Relaxed structures from a DFT study of gaseous Ti(SiCl3)Cl3; name: trichloro(trichlorosilyl)titanium

They can include metastable forms and fragments. An ion may have rearranged or come apart. Learned potentials proposed many of the starting structures.

The cation of Ti(SiCl3)Cl3 (6 Cl, 1 Si and 1 Ti atoms, charge +1, doublet), relaxed in ωB97X-D3(BJ):
8
pbc="F F F"
Ti 1.424 -0.069 0.964
Cl -0.32 -1.571 0.033
Si -1.267 0.061 -0.861
Cl -1.221 -0.13 -2.822
Cl -3.037 0.339 -0.04
Cl 1.108 0.172 3.08
Cl 0.035 1.582 -0.267
Cl 3.278 -0.385 -0.086

The anion of Ti(SiCl3)Cl3 (6 Cl, 1 Si and 1 Ti atoms, charge -1, doublet), relaxed in ωB97X-D3(BJ):
8
pbc="F F F"
Ti 0.903 1.028 0.463
Cl -0.281 -2.69 0.274
Si -0.732 -0.756 -0.37
Cl -0.872 -0.962 -2.445
Cl -2.727 -0.513 0.208
Cl 0.779 0.733 2.704
Cl -0.009 2.815 -0.545
Cl 2.938 0.345 -0.288

The neutral form of Ti(SiCl3)Cl2 (5 Cl, 1 Si and 1 Ti atoms, doublet), relaxed in ωB97X-D3(BJ):
7
pbc="F F F"
Ti -1.123 0.823 -0.03
Cl 0.329 -0.012 -1.777
Si 0.847 -0.66 0.327
Cl 0.862 -2.692 0.24
Cl 2.775 -0.065 0.578
Cl -3.011 -0.294 0.12
Cl -0.679 2.9 0.541

The cation of Ti(SiCl3)Cl2 (5 Cl, 1 Si and 1 Ti atoms, charge +1, singlet), relaxed in ωB97X-D3(BJ):
7
pbc="F F F"
Ti -0.991 0.803 -0.635
Cl 0.698 -0.24 -1.846
Si 0.723 -0.575 0.383
Cl 0.47 -2.507 0.728
Cl 2.4 0.183 1.114
Cl -2.711 -0.306 -0.082
Cl -0.588 2.642 0.338

The anion of Ti(SiCl3)Cl2 (5 Cl, 1 Si and 1 Ti atoms, charge -1, triplet), relaxed in ωB97X-D3(BJ):
7
pbc="F F F"
Ti -1.149 0.851 -0.04
Cl 0.401 -0.066 -1.818
Si 0.815 -0.642 0.349
Cl 0.956 -2.73 0.175
Cl 2.851 -0.153 0.499
Cl -3.169 -0.312 0.208
Cl -0.705 3.053 0.628
